Relaxed surfaces of CuHf6Bi6S19Cl5 (P21/m)

Miller indices refer to the conventional cell with roughly a = 12.8 Å, b = 11.3 Å, c = 12.1 Å, beta = 89.2°. A slab's termination, or an adsorbate's site, needn't be the most stable one. Unless it was free, the lattice is the bulk crystal's, which may come from another functional.

A (111) slab (36 Bi, 30 Cl, 6 Cu, 36 Hf and 114 S atoms), relaxed in r2SCAN+rVV10 with the first 63 atoms held:
222
Lattice="16.6056 0 0 7.8766 15.1939 0 0 0 36.2262" pbc="T T F"
S 21.672 13.2 15.337
Cl 13.404 13.224 15.442
Hf 7.599 13.726 15.422
S 10.047 14.489 15.526
S 19.05 8.598 15.646
S 9.945 5.344 15.727
Cl 18.16 5.416 15.668
S 10.711 8.772 15.716
S 18.514 14.845 15.934
Hf 13.08 0.388 16.065
Cl 7.311 0.904 16.138
S 15.614 0.925 16.152
Hf 7.438 5.618 16.173
Bi 9.738 2.061 16.518
Bi 16.754 9.405 16.573
S 12.465 2.685 16.734
Cu 14.062 4.417 16.653
S 4.205 2.599 16.788
S 4.976 6.153 16.889
S 13.113 6.497 16.924
S 13.884 10.051 17.024
S 5.624 9.965 17.078
Bi 17.941 3.245 17.239
Cu 20.633 8.232 17.16
Bi 8.351 10.589 17.295
Hf 10.651 7.031 17.64
Cl 10.779 11.746 17.675
S 19.08 11.725 17.661
Hf 21.614 12.261 17.748
S 7.451 12.998 17.878
S 7.378 3.877 18.097
Cl 16.534 7.233 18.145
S 8.144 7.305 18.085
S 15.644 4.052 18.167
S 15.919 13.354 18.286
Hf 18.367 14.118 18.391
Cl 12.562 14.62 18.371
Hf 4.832 4.121 18.535
S 20.9 14.643 18.476
Bi 7.184 0.593 18.832
Bi 13.957 8.1 18.872
S 1.531 1.148 19.077
S 9.828 1.196 19.1
S 2.419 4.661 19.191
S 10.557 5.051 19.256
S 19.751 8.541 19.325
S 11.353 8.597 19.318
Bi 15.455 1.817 19.492
Bi 5.872 9.22 19.822
Hf 8.154 5.529 20
S 16.517 10.238 20.009
Cl 8.292 10.287 20.074
Hf 19.045 10.785 20.076
S 21.48 11.61 20.237
S 4.779 2.376 20.409
Cl 12.987 2.444 20.356
S 5.591 5.839 20.399
Cl 13.989 5.771 20.452
S 13.372 11.799 20.571
Hf 15.808 12.624 20.732
Cl 9.955 13.122 20.733
Hf 2.216 2.686 20.807
S 18.336 13.171 20.799
S 14.231 9.916 7.246
S 6.41 12.258 7.181
S 8.015 0.871 7.798
Bi 10.856 1.855 7.974
Cl 13.237 2.586 8.142
Cl 8.822 9.21 8.096
Bi 11.741 9.877 8.084
S 10.498 12.562 8.21
S 18.708 12.861 8.444
S 4.938 2.491 8.486
S 9.657 3.991 8.494
Hf 21.115 12.627 8.611
Bi 8.137 13.324 8.816
Hf 7.447 2.986 8.922
S 17.469 9.538 8.889
S 18.476 4.119 8.999
Cl 15.118 5.431 9.075
S 3.679 7.053 9.212
S 6.681 5.344 9.28
Hf 15.139 9.971 9.448
Hf 4.341 4.684 9.485
S 11.943 7.5 9.462
Bi 17.743 6.631 9.653
S 21.905 14.34 9.995
Bi 9.076 7.505 10.103
S 20.916 10.718 10.12
S 13.375 14.366 10.06
Cu 4.953 8.541 10.168
Cu 11.508 12.814 10.168
Bi 16.085 15.02 10.194
S 12.75 10.792 10.281
Cl 10.798 0.961 10.392
Hf 18.365 11.35 10.411
S 2.286 0.932 10.666
Hf 4.75 1.37 10.806
Cl 7.818 11.709 10.755
S 15.903 11.764 11.036
S 7.311 2.106 11.169
S 15.001 8.217 11.178
S 6.874 8.497 11.181
S 15.738 2.586 11.266
Cl 12.406 3.907 11.33
Hf 18.145 3.328 11.37
Hf 12.444 8.617 11.552
S 4.118 3.788 11.721
Bi 14.887 5.05 11.674
Bi 21.708 12.551 11.963
S 9.284 5.514 12.121
S 17.581 5.647 12.11
S 10.038 9.039 12.136
S 19.136 12.947 12.204
S 18.273 9.467 12.266
S 10.808 12.978 12.338
Bi 6.639 6.262 12.486
Bi 13.601 13.605 12.829
S 24.197 14.665 13.026
Hf 2.207 0.009 13.082
Hf 15.902 9.919 13.056
Cl 16.011 14.595 13.087
S 4.693 0.786 13.268
Cl 4.117 6.874 13.317
S 12.476 6.829 13.392
S 13.328 10.271 13.444
Cl 21.739 10.175 13.539
S 13.205 1.044 13.57
Hf 15.628 1.881 13.747
Cl 9.822 2.309 13.725
S 1.541 2.409 13.798
Hf 9.929 7.114 13.801
Bi 12.229 3.445 13.983
Bi 19.248 10.827 14.29
S 14.926 4.132 14.446
S 6.739 4.047 14.501
S 7.543 7.602 14.582
S 15.674 7.971 14.63
S 8.263 11.453 14.708
S 16.554 11.509 14.717
Bi 4.142 4.562 14.94
Bi 10.907 12.053 14.988
Hf 13.238 8.523 15.286
Bi 12.388 14.19 21.009
Bi 11.523 6.396 21.31
S 16.412 3.191 21.542
S 23.462 14.806 21.52
S 15.1 14.862 21.522
S 7.962 3.542 21.592
S 8.836 7.07 21.73
S 17.149 7.009 21.796
Bi 12.955 0.116 22.002
Bi 19.767 7.619 21.983
Hf 5.569 4.092 22.289
S 13.98 8.771 22.363
Hf 16.506 9.288 22.411
Cl 5.656 8.841 22.453
S 18.944 10.059 22.532
Cl 10.375 0.983 22.639
S 11.316 4.158 22.616
S 2.194 0.889 22.656
S 3.03 4.296 22.753
S 10.814 10.463 22.905
Hf 16.261 1.231 23.114
Hf 13.284 11.189 23.07
S 15.793 11.701 23.136
Cl 7.422 11.755 23.109
Bi 9.006 4.972 23.543
Bi 9.79 12.823 23.477
S 12.603 13.454 23.724
Cu 14.216 15.107 23.777
S 13.844 1.768 23.878
S 20.87 13.472 23.918
S 5.526 2.082 23.974
S 6.155 5.636 24.002
S 14.542 5.54 24.083
Bi 17.976 14 24.246
Cu 12.789 3.816 24.253
S 11.401 7.399 24.4
Hf 3.068 2.468 24.537
Bi 17.283 6.175 24.517
Cl 19.722 7.256 24.727
Hf 13.982 7.898 24.791
S 16.377 8.618 24.925
S 17.165 2.973 24.971
S 8.198 8.993 24.968
Cl 8.779 2.769 25.127
S 24.109 14.63 25.105
Hf 10.725 9.798 25.355
S 15.709 14.815 25.422
S 13.207 10.267 25.48
Hf 21.632 15.006 25.732
S 2.764 0.334 25.846
Cl 21.266 10.122 25.763
Bi 6.386 3.741 26.01
Bi 7.276 11.262 25.966
S 11.231 0.377 26.097
S 9.902 11.969 26.11
S 18.067 11.96 26.101
S 11.864 4.047 26.376
S 3.671 3.69 26.611
Bi 14.399 4.568 26.595
Hf 11.225 6.427 26.603
Hf 17.01 1.231 26.689
S 8.903 5.755 26.981
Cl 17.053 5.731 27.12
S 13.616 7.093 27.176
Hf 8.084 8.095 27.212
Bi 15.556 12.95 27.172
S 14.673 1.638 27.254
Hf 19.003 13.606 27.5
S 5.866 7.057 27.582
S 10.576 8.656 27.617
S 21.42 13.405 27.627
Bi 3.786 1.348 27.975
Cl 18.85 8.523 27.986
Cl 13.167 13.912 27.967
Cl 6.661 2.131 28.104
Bi 21.257 9.176 28.153
S 7.466 10.182 28.358
S 1.344 1.493 28.87
S 17.129 13.971 28.953

A (110) slab (24 Bi, 20 Cl, 4 Cu, 24 Hf and 76 S atoms), relaxed in r2SCAN+rVV10 with the first 92 atoms held:
148
Lattice="12.1479 0 0 0.2157 17.1128 0 0 0 34.7657" pbc="T T F"
Cu 8.143 9.06 12.171
Bi 8.04 3.394 12.291
S 9.322 14.853 12.271
Bi 1.915 1.001 12.61
S 3.14 6.622 12.569
S 0.553 4.149 12.891
Cl 12.191 12.796 12.918
S 10.007 1.598 13.137
S 2.573 10.157 13.139
Hf 5.066 15.774 13.058
Hf 7.728 13.094 13.218
S 12.026 7.606 13.385
Cl 0.604 16.072 13.358
S 9.439 5.133 13.707
Bi 10.665 10.755 13.666
Bi 4.54 8.361 13.985
S 3.473 14.016 14.005
Cu 4.436 2.695 14.105
S 6.021 11.473 14.3
S 6.599 3.072 14.437
S 3.948 0.428 14.529
Hf 1.555 6.012 14.481
S 8.631 8.922 14.474
Hf 10.943 3.267 14.609
Cl 6.077 6.313 14.807
S 6.755 14.893 14.81
Bi 8.04 0.983 15.024
S 9.302 12.435 15.148
S 3.139 4.121 15.363
Bi 2.272 15.755 15.581
S 0.553 1.672 15.699
Cl 12.191 10.267 15.785
Hf 5.046 13.282 15.896
S 2.464 7.64 15.993
Hf 7.728 10.601 16.044
S 10.331 16.194 15.99
S 12.004 5.077 16.206
Cl 0.699 13.631 16.204
Bi 10.523 8.101 16.376
S 9.439 2.605 16.573
Bi 4.293 5.918 16.948
S 3.473 11.497 16.859
S 6.04 8.973 17.136
Cl 6.503 0.423 17.159
Hf 1.555 3.482 17.348
S 8.655 6.373 17.349
Hf 11.024 0.783 17.417
S 4.14 15.005 17.416
Cl 6.077 3.843 17.607
S 6.755 12.405 17.629
Bi 8.502 15.46 17.817
S 9.322 9.881 17.906
S 3.14 1.661 18.193
Bi 2.272 13.277 18.389
Cl 12.096 7.747 18.562
S 0.791 16.301 18.559
Hf 5.066 10.777 18.722
S 2.464 5.185 18.776
S 10.331 13.738 18.773
Hf 7.749 8.096 18.87
Cl 0.604 11.112 18.981
S 12.026 2.593 19.067
Bi 10.523 5.623 19.185
S 9.44 0.144 19.403
S 3.493 8.944 19.617
Bi 4.54 3.283 19.741
S 6.04 6.486 19.956
Cl 6.718 15.065 19.959
Hf 1.637 0.998 20.156
S 8.631 3.837 20.237
S 5.98 1.193 20.329
S 4.163 12.456 20.292
Hf 11.24 15.366 20.284
S 6.774 9.905 20.466
Cu 8.143 1.57 20.661
S 9.322 7.363 20.761
Bi 8.255 13.017 20.78
Bi 2.13 10.623 21.099
S 3.356 16.245 21.058
Cl 12.191 5.306 21.408
S 0.769 13.772 21.381
Hf 5.066 8.284 21.548
S 2.573 2.667 21.629
S 10.222 11.221 21.626
Hf 7.728 5.604 21.707
Cl 0.604 8.582 21.848
S 12.026 0.116 21.875
Bi 10.665 3.265 22.156
S 9.655 14.756 22.197
Bi 4.54 0.871 22.475
S 3.473 6.526 22.495
Cu 4.652 12.318 22.594
S 9.912 7.658 7.584
S 9.216 14.534 8.687
Bi 11.046 16.625 8.837
S 6.193 16.955 8.766
Cl 6.366 10.806 8.921
Bi 8.403 6.198 9.218
Hf 11.087 8.263 9.552
S 3.151 8.964 9.668
Cl 0.514 1.257 10.143
S 9.984 4.355 10.084
S 0.573 6.63 10.101
Cl 0.406 14.914 10.1
S 9.123 0.617 10.161
Hf 7.799 15.77 10.279
Hf 4.841 0.9 10.581
S 12.014 10.17 10.61
Bi 4.684 10.61 10.813
Bi 10.498 13.121 10.76
Cl 6.423 5.194 11.098
S 9.403 7.59 11.167
S 3.444 16.321 11.168
S 6.132 14.064 11.434
Hf 1.756 8.568 11.603
S 3.867 2.793 11.67
S 8.625 11.338 11.717
S 6.011 8.632 11.772
Hf 11.127 5.696 11.874
S 6.563 0.302 12.146
S 6.016 3.963 22.62
Hf 1.668 15.683 22.892
S 4.17 10.041 23.048
S 6.783 12.747 22.994
S 8.712 1.472 23.095
Hf 11.039 12.81 23.162
S 6.663 7.314 23.332
S 9.35 5.057 23.598
S 3.392 13.788 23.599
Cl 6.372 16.185 23.668
Bi 2.297 8.257 24.005
Bi 8.111 10.768 23.952
Hf 7.739 3.365 24.184
S 0.781 11.208 24.156
Hf 4.996 5.608 24.487
Cl 12.065 3.008 24.623
S 3.456 3.648 24.604
Cl 0.241 6.465 24.665
S 12.222 14.749 24.665
S 2.811 17.023 24.682
S 9.644 12.414 25.098
Hf 1.708 13.115 25.214
Bi 4.392 15.181 25.548
Cl 6.429 10.573 25.844
Bi 1.749 4.753 25.928
S 6.602 4.424 26
S 3.579 6.844 26.079
S 2.883 13.72 27.182

A (110) slab (36 Bi, 30 Cl, 6 Cu, 36 Hf and 114 S atoms), relaxed in r2SCAN+rVV10 with the first 88 atoms held:
222
Lattice="12.1479 0 0 0.2157 17.1128 0 0 0 43.2554" pbc="T T F"
S 9.439 2.605 16.573
Bi 4.293 5.918 16.948
S 3.473 11.497 16.859
S 6.04 8.973 17.136
Cl 6.503 0.423 17.159
Hf 1.555 3.482 17.348
S 8.655 6.373 17.349
Hf 11.024 0.783 17.417
S 4.14 15.005 17.416
Cl 6.077 3.843 17.607
S 6.755 12.405 17.629
Bi 8.502 15.46 17.817
S 9.322 9.881 17.906
S 3.14 1.661 18.193
Bi 2.272 13.277 18.389
Cl 12.096 7.747 18.562
S 0.791 16.301 18.559
Hf 5.066 10.777 18.722
S 2.464 5.185 18.776
S 10.331 13.738 18.773
Hf 7.749 8.096 18.87
Cl 0.604 11.112 18.981
S 12.026 2.593 19.067
Bi 10.523 5.623 19.185
S 9.44 0.144 19.403
S 3.493 8.944 19.617
Bi 4.54 3.283 19.741
S 6.04 6.486 19.956
Cl 6.718 15.065 19.959
Hf 1.637 0.998 20.156
S 8.631 3.837 20.237
S 5.98 1.193 20.329
S 4.163 12.456 20.292
Hf 11.24 15.366 20.284
S 6.774 9.905 20.466
Cu 8.143 1.57 20.661
S 9.322 7.363 20.761
Bi 8.255 13.017 20.78
Bi 2.13 10.623 21.099
S 3.356 16.245 21.058
Cl 12.191 5.306 21.408
S 0.769 13.772 21.381
Hf 5.066 8.284 21.548
S 2.573 2.667 21.629
S 10.222 11.221 21.626
Hf 7.728 5.604 21.707
Cl 0.604 8.582 21.848
S 12.026 0.116 21.875
Bi 10.665 3.265 22.156
S 9.655 14.756 22.197
Bi 4.54 0.871 22.475
S 3.473 6.526 22.495
Cu 4.652 12.318 22.594
S 6.021 3.983 22.79
S 6.815 12.695 22.927
S 8.631 1.432 22.963
S 4.163 10.051 23.018
Hf 1.771 15.635 22.971
Hf 11.158 12.89 23.099
S 6.755 7.403 23.299
Cl 6.292 15.936 23.297
Bi 8.255 10.605 23.514
S 9.302 4.945 23.638
S 3.355 13.744 23.853
Bi 2.272 8.265 24.07
S 0.769 11.295 24.188
Cl 0.043 2.777 24.275
Hf 5.046 5.792 24.386
S 2.464 0.15 24.482
Hf 7.728 3.111 24.533
S 10.331 8.704 24.479
Cl 0.699 6.141 24.694
S 12.219 14.7 24.696
Bi 10.523 0.611 24.866
S 9.655 12.228 25.063
S 3.473 4.007 25.349
Bi 4.509 15.541 25.438
S 6.04 1.483 25.626
Cl 6.718 10.045 25.649
Hf 1.771 13.105 25.838
S 8.871 15.996 25.839
S 4.14 7.515 25.906
Hf 11.24 10.406 25.907
S 6.755 4.915 26.119
Cl 6.292 13.466 26.096
Bi 8.502 7.97 26.307
S 9.322 2.391 26.396
S 3.356 11.283 26.682
S 9.997 7.607 7.54
S 9.265 14.227 8.643
Bi 11.016 16.336 8.65
S 6.35 16.474 8.59
Cl 6.914 9.066 8.725
Bi 8.249 6.51 9.19
Hf 11.15 8.156 9.526
S 3.292 8.336 9.475
Cl 0.644 1.09 9.658
Cl 0.431 14.797 10.019
S 9.259 0.356 10.146
S 9.908 4.473 10.058
S 0.614 6.493 10.066
Hf 4.92 0.39 10.338
Hf 7.941 15.512 10.258
Bi 4.927 9.984 10.412
S 12.219 10.069 10.438
Bi 10.614 12.926 10.785
S 3.934 2.491 10.985
Cl 6.373 5.078 10.977
S 3.436 15.97 11.052
S 9.471 7.642 11.19
Hf 1.874 8.398 11.441
S 6.143 13.856 11.397
S 8.617 11.262 11.624
Hf 11.144 5.592 11.853
S 6.14 8.348 11.904
S 6.552 0.028 12.058
Bi 1.947 0.945 12.065
Bi 8.119 3.445 12.15
Cu 8.159 9.134 12.324
S 9.413 14.688 12.28
S 2.971 10.264 12.514
S 3.205 6.567 12.634
Cu 5.235 1.939 12.741
S 0.605 4.03 12.897
Cl 12.286 12.656 12.88
Hf 5.023 15.449 13.106
S 10.017 1.584 13.158
Hf 7.724 12.992 13.158
S 12.097 7.541 13.313
Cl 0.6 16.088 13.318
S 9.461 5.097 13.689
Bi 10.697 10.57 13.659
Bi 4.489 8.439 13.948
S 3.408 13.842 14.052
S 3.797 0.348 14.187
S 6.471 3.042 14.199
S 6.038 11.42 14.323
Hf 1.602 5.999 14.517
S 8.652 8.859 14.538
Hf 10.988 3.221 14.623
Cl 6.066 6.385 14.796
S 6.757 14.817 14.784
Bi 8.009 1.06 15.02
S 9.349 12.344 15.078
S 3.138 4.144 15.411
Bi 2.225 15.783 15.458
S 0.564 1.645 15.717
Cl 12.252 10.246 15.712
S 2.463 7.691 15.981
Hf 7.734 10.612 16.042
Hf 5.04 13.252 15.957
S 10.294 16.218 15.974
S 11.982 5.072 16.212
Cl 0.675 13.644 16.218
Bi 10.545 8.054 16.41
Bi 2.25 5.834 26.846
Cl 12.12 0.244 27.037
S 0.813 8.816 27.043
Hf 5.061 3.276 27.213
Hf 7.755 0.637 27.298
S 10.332 6.198 27.274
S 2.717 14.783 27.282
Cl 0.543 3.642 27.543
S 12.231 12.244 27.538
S 9.657 9.744 27.844
Bi 10.785 15.218 27.798
S 3.446 1.545 28.177
Bi 4.786 12.828 28.235
Cl 6.729 7.504 28.46
S 6.254 16.184 28.471
Hf 1.807 10.668 28.632
S 4.143 5.029 28.717
Hf 11.193 7.889 28.738
S 6.757 2.469 28.933
S 6.324 10.846 29.056
S 8.998 13.54 29.068
S 9.387 0.046 29.203
Bi 8.306 5.45 29.307
Bi 2.098 3.318 29.596
S 3.334 8.791 29.566
S 0.698 6.347 29.942
Cl 0.263 14.913 29.937
Hf 5.071 0.897 30.097
S 2.778 12.304 30.097
Hf 7.988 15.552 30.149
Cl 0.509 1.233 30.375
S 12.19 9.858 30.358
Cu 7.56 11.95 30.514
S 9.59 7.322 30.622
S 9.823 3.624 30.741
Cu 4.636 4.754 30.932
S 3.598 16.313 30.975
Bi 4.676 10.443 31.105
Bi 10.848 12.944 31.19
S 6.243 13.861 31.198
S 6.655 5.54 31.351
Hf 1.651 8.297 31.403
S 4.178 2.626 31.631
Hf 10.921 5.49 31.814
S 6.652 0.032 31.859
S 3.324 6.246 32.066
S 9.574 15.031 32.203
Cl 6.422 8.811 32.278
S 8.861 11.397 32.27
Bi 2.181 0.962 32.471
S 0.576 3.819 32.817
Bi 7.868 3.904 32.843
Hf 7.875 13.498 32.918
Hf 5.07 15.489 32.997
S 3.536 13.533 33.109
S 12.181 7.395 33.189
S 2.887 9.416 33.197
Cl 0.431 16.204 33.236
Cl 12.151 12.799 33.598
Hf 1.645 5.732 33.73
S 9.503 5.553 33.781
Bi 4.546 7.378 34.066
Cl 5.881 4.822 34.53
Bi 1.994 14.665 34.606
S 3.746 16.774 34.613
S 6.66 14.527 34.666
S 2.798 6.282 35.715
